Relaxed surfaces of OsBe (P-6m2)

Miller indices refer to the conventional cell with roughly a = 2.8 Å, c = 3.4 Å. A slab's termination, or an adsorbate's site, needn't be the most stable one. Unless it was free, the lattice is the bulk crystal's, which may come from another functional.

A (0001) slab (4 Be and 4 Os atoms), relaxed in r2SCAN with the first 4 atoms held:
8
Lattice="2.6909 0 0 -1.3455 2.3304 0 0 0 27.2697" pbc="T T F"
Os 0 0 10.873
Be 0 1.554 12.714
Os 0 0 14.556
Be 0 1.554 16.397
Os 0 0 7.197
Be 0 1.554 8.987
Os 0 0 18.257
Be 0 1.554 20.015

A (10-12) slab (11 Be and 11 Os atoms), relaxed in r2SCAN with the first 10 atoms held:
22
Lattice="2.6909 0 0 0 5.9402 0 0 0 29.3095" pbc="T T F"
Os 1.345 0.455 11.524
Be 1.345 2.815 12.006
Os 0 4.566 12.969
Be 0 0.987 13.451
Os 1.345 2.738 14.414
Be 1.345 5.099 14.896
Os 0 0.91 15.859
Be 0 3.27 16.34
Os 1.345 5.021 17.304
Be 1.345 1.442 17.785
Os 0 5.855 7.259
Be 0 2.154 7.817
Os 1.345 4.07 8.535
Be 1.345 0.556 9.065
Os 0 2.295 10.145
Be 0 4.629 10.517
Os 0 3.156 18.668
Be 0 5.872 19.09
Be 1.345 4.361 20.098
Os 1.345 1.54 20.345
Be 0 3.182 21.31
Os 0 5.581 21.467

A (10-13) slab (14 Be and 14 Os atoms), relaxed in r2SCAN with the first 12 atoms held:
28
Lattice="2.6909 0 0 1.3455 7.9019 0 0 0 29.4046" pbc="T T F"
Os 2.691 7.556 11.534
Be 1.345 1.887 12.44
Os 1.345 5.495 12.621
Be 1.345 7.727 13.526
Os 2.691 3.433 13.707
Be 2.691 5.666 14.612
Os 1.345 1.371 14.793
Be 1.345 3.604 15.698
Os 1.345 7.211 15.879
Be 2.691 1.542 16.784
Os 2.691 5.149 16.965
Be 2.691 7.382 17.87
Os 1.345 7.723 7.257
Be 2.691 1.918 8.159
Os 2.691 5.832 8.408
Be 1.345 0.223 9.137
Os 1.345 3.7 9.18
Be 1.345 5.923 10.307
Os 2.691 1.718 10.501
Be 2.691 3.981 11.253
Os 1.345 3.063 17.995
Be 1.345 5.731 18.853
Os 2.691 1.042 19.078
Be 2.691 4.091 19.534
Be 1.345 2.531 20.446
Os 2.691 6.95 20.444
Os 1.345 4.886 21.165
Be 2.691 0.732 21.332

A (0001) slab (16 Be and 16 Os atoms), relaxed in r2SCAN with the first 12 atoms held:
32
Lattice="2.6909 0 0 0 9.3216 0 0 0 29.1111" pbc="T T F"
Os 0 0 12.714
Os 1.345 2.33 12.714
Os 0 4.661 12.714
Os 1.345 6.991 12.714
Be 0 1.554 14.556
Be 1.345 3.884 14.556
Be 0 6.214 14.556
Be 1.345 8.545 14.556
Os 0 0 16.397
Os 1.345 2.33 16.397
Os 0 4.661 16.397
Os 1.345 6.991 16.397
Be 0 6.656 7.334
Be 1.345 8.4 7.269
Os 0 0.032 8.912
Os 0 4.597 9.012
Os 1.345 2.308 9.095
Os 1.345 6.927 9.122
Be 1.345 3.906 10.842
Be 1.345 8.608 10.847
Be 0 1.543 10.869
Be 0 6.141 10.89
Be 0 1.481 18.221
Be 0 6.203 18.242
Be 1.345 3.948 18.264
Be 1.345 8.567 18.269
Os 1.345 2.266 19.989
Os 1.345 6.968 20.016
Os 0 9.257 20.1
Os 0 4.693 20.199
Be 0 1.995 21.777
Be 1.345 3.739 21.842
